Relaxed structures from a DFT study of Zr on Hf's site next to interstitial O in HfO2 (P21/c); on the O site with 3 Hf at 2.04 to 2.14 Å

They can include metastable forms, forms that only their symmetry keeps from distorting, and reference structures, such as a clean host or a free molecule. Many lattices were held, and may come from another functional. Learned potentials proposed many of the starting structures, and made any amorphous part.

A supercell with the defect (47 Hf, 97 O and 1 Zr atoms), relaxed in r2SCAN:
145
Lattice="-4.2489 10.3633 -5.2169 4.2489 10.3633 5.2169 11.0918 -5.1816 -5.2374" pbc="T T T"
Hf 7.742 5.408 -8.939
O 6.164 6.517 -7.945
O 6.661 3.854 -7.744
O 6.656 9.029 -7.727
O 8.469 0.868 -7.04
O 8.474 6.033 -7.032
O 3.369 6.055 -7.04
O 8.478 11.241 -7.029
Hf 5.088 4.969 -6.761
Hf 5.087 10.144 -6.748
Hf 7.302 2.38 -6.331
Hf 2.19 7.542 -6.309
Hf 7.304 7.551 -6.319
O 9.03 3.455 -6.057
O -1.111 8.482 -6.063
O 9.014 -1.716 -6.033
O 3.901 3.479 -6.041
O 3.905 8.639 -6.032
O 9.022 8.635 -6.037
O 5.745 1.257 -5.362
O 10.85 11.623 -5.352
O 10.812 -3.91 -5.327
O 10.846 1.256 -5.349
O 0.636 6.411 -5.322
O 5.733 6.433 -5.341
O 10.847 6.433 -5.347
O 0.599 11.636 -5.333
O 5.737 11.621 -5.344
O 6.221 3.92 -5.123
O 1.125 9.106 -5.102
O 6.222 9.1 -5.121
O 8.055 1.722 -4.436
O 2.948 6.878 -4.427
O 8.047 6.896 -4.425
O 2.93 12.079 -4.427
O 8.055 12.087 -4.437
O -2.213 12.165 -4.344
Hf 4.654 2.794 -4.164
Hf 9.77 2.809 -4.152
Hf 9.772 13.178 -4.158
Hf 9.751 -2.381 -4.132
Hf -0.46 7.965 -4.132
Hf 4.654 7.986 -4.141
Hf 9.766 7.981 -4.146
Hf -0.46 13.198 -4.108
Hf 4.651 13.167 -4.147
Hf 6.882 0.222 -3.716
Hf 11.983 0.223 -3.7
Hf 1.759 5.386 -3.696
Hf 6.865 5.395 -3.707
Hf 11.986 5.395 -3.71
Hf 1.755 10.583 -3.696
Hf 6.875 10.581 -3.72
Hf 11.974 10.577 -3.716
Hf 6.862 15.76 -3.708
O -1.618 9.515 -3.456
O 8.59 -0.87 -3.42
O 3.451 4.255 -3.394
O 8.587 4.31 -3.431
O 3.471 9.486 -3.421
O 8.588 9.482 -3.432
O 3.478 14.668 -3.425
O 8.589 14.677 -3.436
O 5.356 1.339 -2.754
O 10.415 1.339 -2.736
O 0.185 6.506 -2.721
O 5.3 6.515 -2.732
O 10.415 6.515 -2.731
O 0.187 11.695 -2.717
O 5.297 11.693 -2.737
O 10.412 11.702 -2.747
O 5.293 16.877 -2.725
O 5.787 -1.342 -2.503
O 0.659 3.852 -2.484
O 5.784 3.851 -2.506
O 10.904 3.852 -2.516
O 0.678 9.023 -2.499
O 5.791 9.028 -2.509
O 10.9 9.03 -2.509
O 0.677 14.202 -2.496
O 5.789 14.213 -2.515
O 2.79 1.403 -2.14
O 7.63 11.246 -1.861
O 7.626 0.87 -1.81
O 2.514 6.074 -1.827
O 7.617 6.058 -1.813
O 12.738 6.057 -1.818
O 2.503 11.233 -1.809
O 2.484 16.367 -1.797
Zr 4.232 -0.24 -1.501
Hf -0.91 4.975 -1.522
Hf 4.217 4.965 -1.523
Hf 9.333 4.968 -1.537
Hf -0.888 10.148 -1.528
Hf 4.22 10.143 -1.533
Hf 9.332 10.149 -1.541
Hf -0.894 15.329 -1.513
Hf 4.223 15.318 -1.526
O 2.129 0.352 -1.321
Hf 6.44 2.374 -1.106
Hf 11.553 2.383 -1.104
Hf 1.324 7.556 -1.09
Hf 6.437 7.558 -1.097
Hf 11.549 7.555 -1.099
Hf 1.325 12.734 -1.084
Hf 6.441 12.728 -1.117
Hf 1.333 17.899 -1.101
Hf 1.281 2.439 -1.014
O 8.156 3.461 -0.822
O 13.276 3.471 -0.828
O 3.045 8.643 -0.808
O 8.143 8.664 -0.798
O 3.05 13.812 -0.807
O 2.989 3.568 -0.714
O 4.871 6.444 -0.121
O 9.97 6.443 -0.12
O 4.865 11.616 -0.116
O 0.23 3.931 0.118
O 5.363 3.924 0.104
O 10.469 3.928 0.094
O 0.246 9.108 0.111
O 5.363 9.119 0.1
O 10.464 9.107 0.105
O 0.244 14.285 0.115
O 5.363 14.268 0.112
O 0.264 19.475 0.095
O 7.232 12.013 0.677
O 2.064 6.901 0.806
O 7.178 6.909 0.808
O 12.282 6.908 0.797
O 2.071 12.083 0.809
O 2.056 17.27 0.821
Hf 3.787 7.978 1.082
Hf 8.894 7.997 1.087
Hf 3.788 13.17 1.089
Hf 6.009 5.39 1.514
Hf 5.989 10.583 1.499
O 2.607 4.329 1.839
O 2.611 9.498 1.797
O 7.695 9.503 1.831
O 2.606 14.676 1.799
O 4.436 6.488 2.489
O 4.467 11.697 2.503
O 4.892 8.971 2.682
Hf 3.374 10.148 3.687
